Relaxed structures from a DFT study of SiI3N(C(CH3)(NCH3))(CH3) adsorbed on Ni/Si-terminated NiSi(111)

They can include metastable forms and reference structures, such as a clean host or a free molecule. Learned potentials proposed many of the starting structures, and made any amorphous part.

A slab (C4H9I3N2Ni56Si65), relaxed in rev-vdW-DF2 with the first 68 atoms held:
139
Lattice="12.7812 0 0 -2.3901 12.0786 0 0 0 27.5" pbc="T T F"
Si 12.391 1.375 6
Si 5.402 4.395 6
Si 11.195 7.415 6
Si 4.207 10.434 6
Ni 7.761 0.351 6.214
Ni 0.773 3.371 6.214
Ni 6.566 6.391 6.214
Ni -0.422 9.41 6.214
Si 2.795 2.331 6.349
Si 8.588 5.351 6.349
Si 1.6 8.37 6.349
Si 7.393 11.39 6.349
Si 8.068 2.721 6.425
Si 1.08 5.741 6.425
Si 6.873 8.76 6.425
Si -0.115 11.78 6.425
Ni 10.09 1.681 6.56
Ni 3.102 4.701 6.56
Ni 8.895 7.721 6.56
Ni 1.907 10.74 6.56
Si 5.46 0.657 6.774
Si 11.253 3.677 6.774
Si 4.265 6.697 6.774
Si 10.058 9.716 6.774
Ni 4.741 2.824 7.511
Ni 10.534 5.844 7.511
Ni 3.546 8.863 7.511
Ni 9.339 11.883 7.511
Ni 1.213 1.257 7.78
Ni 7.007 4.277 7.78
Ni 0.018 7.296 7.78
Ni 5.811 10.316 7.78
Si 7.483 0.404 8.517
Si 0.494 3.424 8.517
Si 6.288 6.443 8.517
Si -0.701 9.463 8.517
Ni 8.646 2.4 8.731
Ni 1.658 5.42 8.731
Ni 7.451 8.439 8.731
Ni 0.463 11.459 8.731
Si 10.668 1.36 8.866
Si 3.16 1.75 8.942
Si 3.68 4.379 8.866
Si 8.953 4.77 8.942
Si 9.473 7.399 8.866
Si 1.965 7.789 8.942
Si 2.485 10.419 8.866
Si 7.758 10.809 8.942
Ni 5.182 0.71 9.077
Ni 10.975 3.73 9.077
Ni 3.987 6.749 9.077
Ni 9.78 9.769 9.077
Si 6.345 2.706 9.291
Si -0.643 5.725 9.291
Si 5.15 8.745 9.291
Si -1.838 11.765 9.291
Ni -0.167 1.853 10.028
Ni 5.627 4.873 10.028
Ni -1.362 7.892 10.028
Ni 4.432 10.912 10.028
Ni 9.087 0.286 10.296
Ni 2.099 3.305 10.296
Ni 7.892 6.325 10.296
Ni 0.903 9.345 10.296
Si 8.368 2.453 11.033
Si 1.38 5.472 11.033
Si 7.173 8.492 11.033
Si 0.185 11.512 11.033
Ni 9.526 4.457 11.237
Ni 2.526 7.464 11.246
Ni 8.324 10.497 11.247
Ni 3.714 1.448 11.261
Si 5.727 0.358 11.407
Si 11.55 3.4 11.409
Si 4.535 6.406 11.392
Si 10.348 9.432 11.412
Si 11.029 0.789 11.454
Si 4.027 3.819 11.47
Si 9.827 6.829 11.497
Ni 4.838 8.78 11.533
Si 2.827 9.835 11.488
Ni 6.043 2.739 11.625
Ni -0.944 5.772 11.593
Ni -2.129 11.807 11.573
Si 1.426 1.734 11.776
Si 7.248 4.721 11.789
Si 0.238 7.77 11.8
Si 6.036 10.757 11.753
Ni 6.461 6.908 12.524
Ni -0.491 9.954 12.54
Ni 7.7 0.856 12.553
Ni 0.683 3.936 12.593
Ni 9.94 2.356 12.824
Ni 8.746 8.408 12.839
Ni 1.725 11.376 12.849
Ni 2.996 5.394 12.879
Si 3.358 1.361 13.636
Si 9.288 4.461 13.624
Si 7.984 10.437 13.632
Ni 11.516 0.468 13.671
Si 2.196 7.391 13.658
Ni 3.314 9.497 13.714
Ni 4.5 3.497 13.751
Ni 10.245 6.566 13.795
Si 5.306 8.457 13.831
Si 6.557 2.268 13.909
Ni 5.642 10.7 13.933
Si -1.724 11.418 13.934
Ni 1.04 1.634 13.962
Si 11.857 2.846 14.008
Ni 6.981 4.604 13.982
Si -0.599 5.394 13.984
Ni -0.158 7.66 13.991
Si 10.702 8.914 14.019
Si 3.66 11.857 13.991
Si 4.96 5.914 14.131
Si 9.32 0.568 14.2
Si 2.278 3.643 14.246
Si 7.966 6.733 14.238
Si 1.093 9.567 14.264
Si 5.516 3.331 15.704
N 7.043 7.053 15.725
C 5.944 6.132 15.97
N 6.531 4.754 16.078
H 8.277 8.629 16.322
I 1.607 4.088 16.647
I 8.968 0.726 16.685
C 7.429 8.053 16.72
H 8.401 5.334 16.891
H 6.612 8.766 16.92
H 8.034 3.592 16.992
H 4.603 7.51 16.958
C 7.605 4.599 17.079
C 5.051 6.52 17.134
H 4.231 5.794 17.229
I 5.01 1.997 17.744
H 7.745 7.597 17.674
H 7.216 4.73 18.103
H 5.595 6.553 18.093

A slab (C4H9I3N2Ni56Si65), relaxed in rev-vdW-DF2 with the first 68 atoms held:
139
Lattice="12.7812 0 0 -2.3901 12.0786 0 0 0 27.5" pbc="T T F"
Si 12.391 1.375 6
Si 5.402 4.395 6
Si 11.195 7.415 6
Si 4.207 10.434 6
Ni 7.761 0.351 6.214
Ni 0.773 3.371 6.214
Ni 6.566 6.391 6.214
Ni -0.422 9.41 6.214
Si 2.795 2.331 6.349
Si 8.588 5.351 6.349
Si 1.6 8.37 6.349
Si 7.393 11.39 6.349
Si 8.068 2.721 6.425
Si 1.08 5.741 6.425
Si 6.873 8.76 6.425
Si -0.115 11.78 6.425
Ni 10.09 1.681 6.56
Ni 3.102 4.701 6.56
Ni 8.895 7.721 6.56
Ni 1.907 10.74 6.56
Si 5.46 0.657 6.774
Si 11.253 3.677 6.774
Si 4.265 6.697 6.774
Si 10.058 9.716 6.774
Ni 4.741 2.824 7.511
Ni 10.534 5.844 7.511
Ni 3.546 8.863 7.511
Ni 9.339 11.883 7.511
Ni 1.213 1.257 7.78
Ni 7.007 4.277 7.78
Ni 0.018 7.296 7.78
Ni 5.811 10.316 7.78
Si 7.483 0.404 8.517
Si 0.494 3.424 8.517
Si 6.288 6.443 8.517
Si -0.701 9.463 8.517
Ni 8.646 2.4 8.731
Ni 1.658 5.42 8.731
Ni 7.451 8.439 8.731
Ni 0.463 11.459 8.731
Si 10.668 1.36 8.866
Si 3.16 1.75 8.942
Si 3.68 4.379 8.866
Si 8.953 4.77 8.942
Si 9.473 7.399 8.866
Si 1.965 7.789 8.942
Si 2.485 10.419 8.866
Si 7.758 10.809 8.942
Ni 5.182 0.71 9.077
Ni 10.975 3.73 9.077
Ni 3.987 6.749 9.077
Ni 9.78 9.769 9.077
Si 6.345 2.706 9.291
Si -0.643 5.725 9.291
Si 5.15 8.745 9.291
Si -1.838 11.765 9.291
Ni -0.167 1.853 10.028
Ni 5.627 4.873 10.028
Ni -1.362 7.892 10.028
Ni 4.432 10.912 10.028
Ni 9.087 0.286 10.296
Ni 2.099 3.305 10.296
Ni 7.892 6.325 10.296
Ni 0.903 9.345 10.296
Si 8.368 2.453 11.033
Si 1.38 5.472 11.033
Si 7.173 8.492 11.033
Si 0.185 11.512 11.033
Ni 9.526 4.431 11.235
Ni 2.523 7.477 11.233
Ni 3.738 1.438 11.254
Ni 8.324 10.513 11.265
Si 11.039 0.792 11.39
Si 11.551 3.384 11.406
Si 4.55 6.419 11.4
Si 10.335 9.425 11.396
Si 5.777 0.378 11.451
Si 4.036 3.806 11.462
Si 9.832 6.797 11.461
Si 2.837 9.861 11.472
Ni 6.053 2.747 11.578
Ni -0.938 5.736 11.558
Ni 4.852 8.793 11.584
Ni -2.094 11.8 11.612
Si 1.444 1.727 11.797
Si 7.235 4.745 11.79
Si 0.228 7.756 11.809
Si 6.022 10.793 11.784
Ni 6.487 6.922 12.531
Ni 0.698 3.935 12.568
Ni -0.515 9.953 12.599
Ni 7.711 0.908 12.653
Ni 9.952 2.308 12.841
Ni 2.96 5.378 12.804
Ni 8.705 8.315 12.812
Ni 1.751 11.45 12.874
Ni 11.49 0.366 13.535
Si 9.176 4.347 13.622
Si 2.229 7.408 13.61
Si 7.961 10.373 13.625
Si 3.395 1.445 13.655
Ni 4.479 3.523 13.705
Ni 10.296 6.443 13.694
Ni 3.332 9.526 13.697
Si 6.378 2.366 13.927
Si -0.509 5.388 13.947
Si 5.265 8.385 13.938
Si 10.633 8.773 13.94
Ni 1.034 1.755 14.022
Si 11.868 2.861 13.955
Ni 6.822 4.636 13.975
Si 4.892 5.881 14.014
Ni -0.131 7.663 14.03
Ni 5.639 10.676 13.983
Si -1.86 11.223 14.034
Si 3.706 11.9 14.059
Si 1.144 9.634 14.157
Si 9.368 0.503 14.319
Si 2.273 3.684 14.299
Si 8.076 6.533 14.252
Si 0.592 0.647 15.874
H 8.777 10.45 15.988
N 9.496 1.073 16.11
H 8.289 2.847 16.233
H 7.437 1.291 16.431
I 0.373 8.93 16.504
N 11.685 0.388 16.571
C 10.73 1.348 16.584
I 1.982 4.61 16.644
C 8.364 1.833 16.662
H 10.522 3.504 16.753
C 8.908 11.082 16.884
C 11.042 2.661 17.229
H 12.125 2.848 17.231
H 7.966 11.084 17.448
H 9.711 10.645 17.497
H 8.453 1.908 17.755
I 2.055 0.55 17.898
H 10.728 2.616 18.289

A slab (C4H9I3N2Ni56Si65), relaxed in rev-vdW-DF2 with the first 68 atoms held:
139
Lattice="12.7812 0 0 -2.3901 12.0786 0 0 0 27.5" pbc="T T F"
Si 12.391 1.375 6
Si 5.402 4.395 6
Si 11.195 7.415 6
Si 4.207 10.434 6
Ni 7.761 0.351 6.214
Ni 0.773 3.371 6.214
Ni 6.566 6.391 6.214
Ni -0.422 9.41 6.214
Si 2.795 2.331 6.349
Si 8.588 5.351 6.349
Si 1.6 8.37 6.349
Si 7.393 11.39 6.349
Si 8.068 2.721 6.425
Si 1.08 5.741 6.425
Si 6.873 8.76 6.425
Si -0.115 11.78 6.425
Ni 10.09 1.681 6.56
Ni 3.102 4.701 6.56
Ni 8.895 7.721 6.56
Ni 1.907 10.74 6.56
Si 5.46 0.657 6.774
Si 11.253 3.677 6.774
Si 4.265 6.697 6.774
Si 10.058 9.716 6.774
Ni 4.741 2.824 7.511
Ni 10.534 5.844 7.511
Ni 3.546 8.863 7.511
Ni 9.339 11.883 7.511
Ni 1.213 1.257 7.78
Ni 7.007 4.277 7.78
Ni 0.018 7.296 7.78
Ni 5.811 10.316 7.78
Si 7.483 0.404 8.517
Si 0.494 3.424 8.517
Si 6.288 6.443 8.517
Si -0.701 9.463 8.517
Ni 8.646 2.4 8.731
Ni 1.658 5.42 8.731
Ni 7.451 8.439 8.731
Ni 0.463 11.459 8.731
Si 10.668 1.36 8.866
Si 3.16 1.75 8.942
Si 3.68 4.379 8.866
Si 8.953 4.77 8.942
Si 9.473 7.399 8.866
Si 1.965 7.789 8.942
Si 2.485 10.419 8.866
Si 7.758 10.809 8.942
Ni 5.182 0.71 9.077
Ni 10.975 3.73 9.077
Ni 3.987 6.749 9.077
Ni 9.78 9.769 9.077
Si 6.345 2.706 9.291
Si -0.643 5.725 9.291
Si 5.15 8.745 9.291
Si -1.838 11.765 9.291
Ni -0.167 1.853 10.028
Ni 5.627 4.873 10.028
Ni -1.362 7.892 10.028
Ni 4.432 10.912 10.028
Ni 9.087 0.286 10.296
Ni 2.099 3.305 10.296
Ni 7.892 6.325 10.296
Ni 0.903 9.345 10.296
Si 8.368 2.453 11.033
Si 1.38 5.472 11.033
Si 7.173 8.492 11.033
Si 0.185 11.512 11.033
Ni 9.541 4.461 11.241
Ni 2.524 7.461 11.234
Ni 8.319 10.478 11.233
Ni 3.715 1.45 11.272
Si 5.716 0.349 11.42
Si 11.545 3.381 11.428
Si 4.528 6.403 11.406
Si 10.328 9.412 11.424
Si 11.019 0.77 11.481
Si 4.024 3.823 11.452
Si 9.828 6.822 11.506
Ni 4.828 8.775 11.514
Si 2.82 9.827 11.495
Ni 6.046 2.729 11.565
Ni -0.939 5.771 11.601
Ni -2.135 11.793 11.572
Si 7.265 4.706 11.694
Si 1.421 1.725 11.786
Si 0.245 7.767 11.802
Si 6.034 10.767 11.788
Ni 7.68 0.857 12.503
Ni 0.674 3.939 12.585
Ni 6.455 6.884 12.55
Ni -0.507 9.943 12.55
Ni 9.937 2.326 12.85
Ni 3.022 5.384 12.905
Ni 8.712 8.351 12.871
Ni 1.736 11.363 12.87
Si 9.224 4.387 13.641
Si 2.225 7.391 13.649
Si 8.001 10.416 13.637
Ni 11.501 0.448 13.71
Si 3.365 1.312 13.68
Ni 4.496 3.423 13.659
Ni 3.337 9.488 13.721
Ni 6.871 4.408 13.804
Ni 10.19 6.502 13.803
Si 5.378 8.505 13.753
Si 6.324 2.182 13.917
Si -1.734 11.403 13.936
Ni 1.027 1.617 13.981
Si 11.865 2.83 14.045
Si -0.638 5.37 13.988
Ni -0.173 7.633 13.989
Si 10.669 8.866 14.005
Ni 5.668 10.724 13.997
Si 3.697 11.844 14.036
Si 2.314 3.53 14.149
Si 5.026 5.773 14.144
Si 9.284 0.541 14.221
Si 7.9 6.51 14.28
Si 1.095 9.535 14.259
N 7.08 6.684 15.845
H 7.366 3.931 16.07
C 5.699 6.237 16.053
H 5.031 8.29 16.345
H 8.799 7.511 16.717
H 3.809 7.089 16.753
C 4.886 7.298 16.796
I 2.039 4.863 16.856
N 5.666 4.954 16.86
C 7.714 7.478 16.902
H 7.342 8.518 16.924
C 6.943 4.257 17.043
I 4.362 1.742 17.509
H 6.796 3.35 17.646
H 7.684 4.889 17.554
Si 4.342 4.218 17.666
H 7.553 7.032 17.897
H 5.183 7.347 17.856
I 4.33 4.805 20.076

A slab (C4H9I3N2Ni56Si65), relaxed in rev-vdW-DF2 with the first 68 atoms held:
139
Lattice="12.7812 0 0 -2.3901 12.0786 0 0 0 27.5" pbc="T T F"
Si 12.391 1.375 6
Si 5.402 4.395 6
Si 11.195 7.415 6
Si 4.207 10.434 6
Ni 7.761 0.351 6.214
Ni 0.773 3.371 6.214
Ni 6.566 6.391 6.214
Ni -0.422 9.41 6.214
Si 2.795 2.331 6.349
Si 8.588 5.351 6.349
Si 1.6 8.37 6.349
Si 7.393 11.39 6.349
Si 8.068 2.721 6.425
Si 1.08 5.741 6.425
Si 6.873 8.76 6.425
Si -0.115 11.78 6.425
Ni 10.09 1.681 6.56
Ni 3.102 4.701 6.56
Ni 8.895 7.721 6.56
Ni 1.907 10.74 6.56
Si 5.46 0.657 6.774
Si 11.253 3.677 6.774
Si 4.265 6.697 6.774
Si 10.058 9.716 6.774
Ni 4.741 2.824 7.511
Ni 10.534 5.844 7.511
Ni 3.546 8.863 7.511
Ni 9.339 11.883 7.511
Ni 1.213 1.257 7.78
Ni 7.007 4.277 7.78
Ni 0.018 7.296 7.78
Ni 5.811 10.316 7.78
Si 7.483 0.404 8.517
Si 0.494 3.424 8.517
Si 6.288 6.443 8.517
Si -0.701 9.463 8.517
Ni 8.646 2.4 8.731
Ni 1.658 5.42 8.731
Ni 7.451 8.439 8.731
Ni 0.463 11.459 8.731
Si 10.668 1.36 8.866
Si 3.16 1.75 8.942
Si 3.68 4.379 8.866
Si 8.953 4.77 8.942
Si 9.473 7.399 8.866
Si 1.965 7.789 8.942
Si 2.485 10.419 8.866
Si 7.758 10.809 8.942
Ni 5.182 0.71 9.077
Ni 10.975 3.73 9.077
Ni 3.987 6.749 9.077
Ni 9.78 9.769 9.077
Si 6.345 2.706 9.291
Si -0.643 5.725 9.291
Si 5.15 8.745 9.291
Si -1.838 11.765 9.291
Ni -0.167 1.853 10.028
Ni 5.627 4.873 10.028
Ni -1.362 7.892 10.028
Ni 4.432 10.912 10.028
Ni 9.087 0.286 10.296
Ni 2.099 3.305 10.296
Ni 7.892 6.325 10.296
Ni 0.903 9.345 10.296
Si 8.368 2.453 11.033
Si 1.38 5.472 11.033
Si 7.173 8.492 11.033
Si 0.185 11.512 11.033
Ni 2.534 7.452 11.241
Ni 8.317 10.482 11.23
Ni 3.718 1.449 11.267
Ni 9.518 4.468 11.253
Si 5.711 0.345 11.414
Si 11.537 3.395 11.411
Si 4.018 3.832 11.428
Si 4.55 6.418 11.384
Si 10.334 9.427 11.405
Si 11.012 0.779 11.485
Ni 6.045 2.729 11.549
Si 9.822 6.832 11.488
Ni 4.85 8.773 11.543
Si 2.833 9.815 11.502
Ni -0.942 5.776 11.596
Ni -2.138 11.8 11.569
Si 1.422 1.731 11.797
Si 7.238 4.717 11.773
Si 0.25 7.766 11.795
Si 6.039 10.771 11.791
Ni 7.671 0.865 12.499
Ni 0.687 3.923 12.55
Ni -0.497 9.941 12.53
Ni 6.453 6.93 12.614
Ni 9.938 2.363 12.847
Ni 3.001 5.358 12.935
Ni 8.726 8.383 12.862
Ni 1.733 11.347 12.861
Ni 4.477 3.361 13.574
Si 2.22 7.4 13.645
Si 8.008 10.436 13.637
Ni 11.495 0.468 13.713
Si 3.349 1.285 13.656
Si 9.19 4.426 13.653
Ni 3.338 9.496 13.744
Ni 10.238 6.514 13.755
Si 5.37 8.525 13.846
Si 6.397 2.24 13.906
Si -1.751 11.39 13.928
Ni 1.019 1.597 13.993
Si 11.883 2.85 14.035
Ni 6.864 4.497 13.954
Si -0.611 5.364 13.968
Si 4.981 5.779 14.001
Ni -0.157 7.633 13.981
Si 10.696 8.879 13.989
Ni 5.66 10.755 13.995
Si 3.675 11.872 14.017
Si 9.291 0.572 14.181
Si 2.293 3.49 14.204
Si 7.993 6.635 14.298
Si 1.088 9.543 14.27
N 5.908 5.484 15.58
C 6.983 6.404 16.044
H 4.443 4.094 16.176
H 4.357 7.094 16.295
C 5.324 4.591 16.606
H 8.23 4.715 16.603
N 6.382 7.657 16.654
H 6.037 3.807 16.899
C 7.896 5.671 17.035
C 4.949 7.635 17.042
H 4.563 8.663 17.059
I 9.609 9.075 17.116
H 8.795 6.266 17.244
H 5.015 5.147 17.503
I 6.18 10.986 17.621
Si 7.242 8.754 17.697
H 7.388 5.476 17.991
H 4.783 7.181 18.035
I 7.125 8.002 20.072
